Relaxed surfaces of MgZnRu8 (P2/m)

Miller indices refer to the conventional cell with roughly a = 4.7 Å, b = 2.7 Å, c = 21.6 Å, beta = 90.0°. A slab's termination, or an adsorbate's site, needn't be the most stable one. Unless it was free, the lattice is the bulk crystal's, which may come from another functional.

A (001) slab (2 Mg, 16 Ru and 2 Zn atoms), relaxed in r2SCAN:
20
Lattice="2.7259 0 0 0 4.7054 0 0 0 33.784" pbc="T T F"
Mg 0 1.699 7.165
Zn 1.363 4.07 7.373
Ru 1.363 0.913 9.51
Ru 0 3.265 9.503
Ru 0 1.702 11.581
Ru 1.363 4.049 11.58
Ru 1.363 0.915 13.697
Ru 0 3.267 13.695
Ru 0 1.7 15.832
Ru 1.363 4.052 15.834
Ru 1.363 0.912 17.95
Ru 0 3.264 17.952
Ru 0 1.696 20.089
Ru 1.363 4.048 20.087
Ru 1.363 0.915 22.204
Ru 0 3.262 22.203
Ru 0 1.699 24.281
Ru 1.363 4.051 24.274
Zn 1.363 0.893 26.411
Mg 0 3.265 26.619

A (001) slab with C added as an adsorbate (1 C, 8 Mg, 64 Ru and 8 Zn atoms), relaxed in r2SCAN with the first 40 atoms held:
81
Lattice="5.4518 4.7054 0 -5.4518 4.7054 0 0 0 33.784" pbc="T T F"
Mg 0 1.699 5.915
Mg -2.726 6.404 5.915
Mg 0 6.404 5.915
Mg 2.726 6.404 5.915
Zn -4.089 4.07 6.123
Zn -1.363 4.07 6.123
Zn 1.363 4.07 6.123
Zn 4.089 4.07 6.123
Ru -2.726 3.265 8.253
Ru 0 3.265 8.253
Ru 2.726 3.265 8.253
Ru -4.089 5.618 8.26
Ru -1.363 5.618 8.26
Ru 1.363 5.618 8.26
Ru 4.089 5.618 8.26
Ru 0 7.97 8.253
Ru 0 1.702 10.331
Ru -4.089 4.049 10.33
Ru -1.363 4.049 10.33
Ru 1.363 4.049 10.33
Ru 4.089 4.049 10.33
Ru -2.726 6.407 10.331
Ru 0 6.407 10.331
Ru 2.726 6.407 10.331
Ru -2.726 3.267 12.445
Ru 0 3.267 12.445
Ru 2.726 3.267 12.445
Ru -4.089 5.621 12.447
Ru -1.363 5.621 12.447
Ru 1.363 5.621 12.447
Ru 4.089 5.621 12.447
Ru 0 7.973 12.445
Ru 0 1.7 14.582
Ru -4.089 4.052 14.584
Ru -1.363 4.052 14.584
Ru 1.363 4.052 14.584
Ru 4.089 4.052 14.584
Ru -2.726 6.405 14.582
Ru 0 6.405 14.582
Ru 2.726 6.405 14.582
Ru -2.726 3.271 16.706
Ru 0 3.268 16.702
Ru 2.726 3.271 16.706
Ru -4.091 5.626 16.703
Ru -1.364 5.623 16.702
Ru 1.364 5.623 16.702
Ru 4.091 5.626 16.703
Ru 0 7.977 16.704
Ru -1.358 4.047 18.838
Ru 1.358 4.047 18.838
Ru -4.087 4.06 18.835
Ru 4.087 4.06 18.835
Ru -2.727 6.407 18.845
Ru 0 6.409 18.833
Ru 2.727 6.407 18.845
Ru 0 1.705 18.855
Ru -1.349 5.618 20.944
Ru 1.349 5.618 20.944
Ru 0 7.983 20.933
Ru -2.728 3.278 20.956
Ru 0 3.261 20.992
Ru 2.728 3.278 20.956
Ru -4.092 5.62 20.962
Ru 4.092 5.62 20.962
Ru -4.092 4.047 23.012
Ru -1.347 4.048 23.036
Ru 1.347 4.048 23.036
Ru 4.092 4.047 23.012
Ru -2.703 6.401 23.002
Ru 0 6.427 23.022
Ru 2.703 6.401 23.002
Ru 0 1.656 23.109
Zn -3.753 5.619 25.191
Zn 3.753 5.619 25.191
Zn -1.251 5.653 25.179
Zn 1.251 5.653 25.179
Mg -2.719 3.264 25.278
Mg 2.719 3.264 25.278
Mg 0 8.278 25.432
Mg 0 3.215 25.502
C 0 1.11 26.001

A (001) slab with O added as an adsorbate (8 Mg, 1 O, 64 Ru and 8 Zn atoms), relaxed in r2SCAN with the first 40 atoms held:
81
Lattice="5.4518 4.7054 0 -5.4518 4.7054 0 0 0 33.784" pbc="T T F"
Mg 0 1.699 5.915
Mg -2.726 6.404 5.915
Mg 0 6.404 5.915
Mg 2.726 6.404 5.915
Zn -4.089 4.07 6.123
Zn -1.363 4.07 6.123
Zn 1.363 4.07 6.123
Zn 4.089 4.07 6.123
Ru -2.726 3.265 8.253
Ru 0 3.265 8.253
Ru 2.726 3.265 8.253
Ru -4.089 5.618 8.26
Ru -1.363 5.618 8.26
Ru 1.363 5.618 8.26
Ru 4.089 5.618 8.26
Ru 0 7.97 8.253
Ru 0 1.702 10.331
Ru -4.089 4.049 10.33
Ru -1.363 4.049 10.33
Ru 1.363 4.049 10.33
Ru 4.089 4.049 10.33
Ru -2.726 6.407 10.331
Ru 0 6.407 10.331
Ru 2.726 6.407 10.331
Ru -2.726 3.267 12.445
Ru 0 3.267 12.445
Ru 2.726 3.267 12.445
Ru -4.089 5.621 12.447
Ru -1.363 5.621 12.447
Ru 1.363 5.621 12.447
Ru 4.089 5.621 12.447
Ru 0 7.973 12.445
Ru 0 1.7 14.582
Ru -4.089 4.052 14.584
Ru -1.363 4.052 14.584
Ru 1.363 4.052 14.584
Ru 4.089 4.052 14.584
Ru -2.726 6.405 14.582
Ru 0 6.405 14.582
Ru 2.726 6.405 14.582
Ru -2.726 3.272 16.706
Ru 0 3.272 16.707
Ru 2.726 3.272 16.707
Ru -4.089 5.625 16.705
Ru -1.364 5.624 16.704
Ru 1.363 5.625 16.706
Ru 4.09 5.624 16.704
Ru 0 7.977 16.706
Ru -0.003 1.703 18.844
Ru -4.089 4.058 18.837
Ru -1.361 4.056 18.838
Ru 1.363 4.054 18.837
Ru 4.086 4.056 18.838
Ru -2.723 6.408 18.844
Ru -0.001 6.406 18.843
Ru 2.727 6.406 18.843
Ru -2.727 3.277 20.945
Ru 0.002 7.982 20.945
Ru -0.004 3.271 20.957
Ru 2.73 3.271 20.957
Ru -4.089 5.633 20.96
Ru -1.36 5.63 20.97
Ru 1.363 5.624 20.96
Ru 4.086 5.63 20.97
Ru -1.383 4.046 23.043
Ru 1.363 4.047 23.008
Ru 4.109 4.046 23.043
Ru -4.089 4.05 22.995
Ru 0.021 6.439 23.034
Ru 2.705 6.439 23.034
Ru 0.009 1.693 23.053
Ru -2.735 6.399 23.053
Zn -1.302 5.611 25.125
Zn 1.363 5.559 25.122
Zn 4.028 5.611 25.125
Zn -4.089 5.631 25.223
Mg -0.001 3.272 25.343
Mg 2.726 3.272 25.343
Mg -2.711 3.237 25.537
Mg -0.015 7.943 25.537
O -4.089 4.162 26.426

A (001) slab with O added as an adsorbate (8 Mg, 1 O, 64 Ru and 8 Zn atoms), relaxed in r2SCAN with the first 40 atoms held:
81
Lattice="5.4518 4.7054 0 -5.4518 4.7054 0 0 0 33.784" pbc="T T F"
Mg 0 1.699 5.915
Mg -2.726 6.404 5.915
Mg 0 6.404 5.915
Mg 2.726 6.404 5.915
Zn -4.089 4.07 6.123
Zn -1.363 4.07 6.123
Zn 1.363 4.07 6.123
Zn 4.089 4.07 6.123
Ru -2.726 3.265 8.253
Ru 0 3.265 8.253
Ru 2.726 3.265 8.253
Ru -4.089 5.618 8.26
Ru -1.363 5.618 8.26
Ru 1.363 5.618 8.26
Ru 4.089 5.618 8.26
Ru 0 7.97 8.253
Ru 0 1.702 10.331
Ru -4.089 4.049 10.33
Ru -1.363 4.049 10.33
Ru 1.363 4.049 10.33
Ru 4.089 4.049 10.33
Ru -2.726 6.407 10.331
Ru 0 6.407 10.331
Ru 2.726 6.407 10.331
Ru -2.726 3.267 12.445
Ru 0 3.267 12.445
Ru 2.726 3.267 12.445
Ru -4.089 5.621 12.447
Ru -1.363 5.621 12.447
Ru 1.363 5.621 12.447
Ru 4.089 5.621 12.447
Ru 0 7.973 12.445
Ru 0 1.7 14.582
Ru -4.089 4.052 14.584
Ru -1.363 4.052 14.584
Ru 1.363 4.052 14.584
Ru 4.089 4.052 14.584
Ru -2.726 6.405 14.582
Ru 0 6.405 14.582
Ru 2.726 6.405 14.582
Ru -2.725 3.27 16.703
Ru -0.001 3.27 16.703
Ru 2.727 3.271 16.704
Ru -4.09 5.624 16.703
Ru -1.363 5.62 16.705
Ru 1.364 5.624 16.703
Ru 4.089 5.624 16.703
Ru -0.001 7.977 16.704
Ru -0.002 1.701 18.843
Ru -1.363 4.049 18.842
Ru -4.087 4.052 18.837
Ru 1.361 4.052 18.837
Ru 4.089 4.058 18.84
Ru -2.727 6.407 18.837
Ru 0.001 6.407 18.837
Ru 2.728 6.406 18.843
Ru -4.092 5.624 20.949
Ru 1.366 5.624 20.949
Ru -2.727 3.263 20.964
Ru 0.001 3.263 20.964
Ru 2.731 3.274 20.953
Ru -1.363 5.623 20.953
Ru 4.089 5.638 20.971
Ru -0.005 7.979 20.953
Ru -4.076 4.038 23.018
Ru -1.363 4.033 23.048
Ru 1.35 4.038 23.018
Ru -2.715 6.417 23.001
Ru -0.01 6.417 23.001
Ru 0.005 1.711 23.061
Ru 4.089 4.072 23.052
Ru 2.721 6.416 23.061
Zn -3.976 5.558 25.111
Zn -1.363 5.635 25.11
Zn 1.25 5.558 25.111
Zn 4.089 5.57 25.238
Mg 2.711 3.259 25.343
Mg 0.015 7.965 25.343
Mg -2.705 3.219 25.561
Mg -0.021 3.219 25.561
O -1.363 2.279 26.509

A (001) slab with O added as an adsorbate (8 Mg, 1 O, 64 Ru and 8 Zn atoms), relaxed in r2SCAN with the first 40 atoms held:
81
Lattice="5.4518 4.7054 0 -5.4518 4.7054 0 0 0 33.784" pbc="T T F"
Mg 0 1.699 5.915
Mg -2.726 6.404 5.915
Mg 0 6.404 5.915
Mg 2.726 6.404 5.915
Zn -4.089 4.07 6.123
Zn -1.363 4.07 6.123
Zn 1.363 4.07 6.123
Zn 4.089 4.07 6.123
Ru -2.726 3.265 8.253
Ru 0 3.265 8.253
Ru 2.726 3.265 8.253
Ru -4.089 5.618 8.26
Ru -1.363 5.618 8.26
Ru 1.363 5.618 8.26
Ru 4.089 5.618 8.26
Ru 0 7.97 8.253
Ru 0 1.702 10.331
Ru -4.089 4.049 10.33
Ru -1.363 4.049 10.33
Ru 1.363 4.049 10.33
Ru 4.089 4.049 10.33
Ru -2.726 6.407 10.331
Ru 0 6.407 10.331
Ru 2.726 6.407 10.331
Ru -2.726 3.267 12.445
Ru 0 3.267 12.445
Ru 2.726 3.267 12.445
Ru -4.089 5.621 12.447
Ru -1.363 5.621 12.447
Ru 1.363 5.621 12.447
Ru 4.089 5.621 12.447
Ru 0 7.973 12.445
Ru 0 1.7 14.582
Ru -4.089 4.052 14.584
Ru -1.363 4.052 14.584
Ru 1.363 4.052 14.584
Ru 4.089 4.052 14.584
Ru -2.726 6.405 14.582
Ru 0 6.405 14.582
Ru 2.726 6.405 14.582
Ru -2.725 3.274 16.702
Ru -0.001 3.273 16.702
Ru 2.727 3.274 16.704
Ru -4.09 5.626 16.703
Ru -1.363 5.622 16.705
Ru 1.364 5.626 16.704
Ru 4.089 5.628 16.704
Ru 0 7.98 16.705
Ru -0.004 1.705 18.843
Ru -4.087 4.058 18.84
Ru -1.363 4.052 18.843
Ru 1.36 4.057 18.835
Ru 4.091 4.064 18.837
Ru -2.727 6.409 18.836
Ru 0.002 6.411 18.835
Ru 2.729 6.414 18.844
Ru 2.732 3.285 20.942
Ru 1.37 5.628 20.945
Ru -2.728 3.277 20.973
Ru -0.002 3.268 20.966
Ru -4.101 5.628 20.954
Ru -1.358 5.622 20.951
Ru 4.089 5.643 20.976
Ru -0.002 7.989 20.956
Ru -4.087 4.049 23.034
Ru 1.353 4.037 23.013
Ru 4.089 4.07 23.042
Ru -2.719 6.426 22.984
Ru -0.002 6.42 22.993
Ru -0.017 1.716 23.076
Ru -1.355 4.035 23.055
Ru 2.728 6.429 23.068
Zn 2.72 3.256 25.143
Zn -3.984 5.634 25.11
Zn 1.287 5.578 25.089
Zn -1.375 5.693 25.092
Mg -0.015 7.924 25.346
Mg 4.025 5.619 25.535
Mg -2.678 3.338 25.568
Mg 0.109 3.297 25.708
O -1.341 2.483 26.582
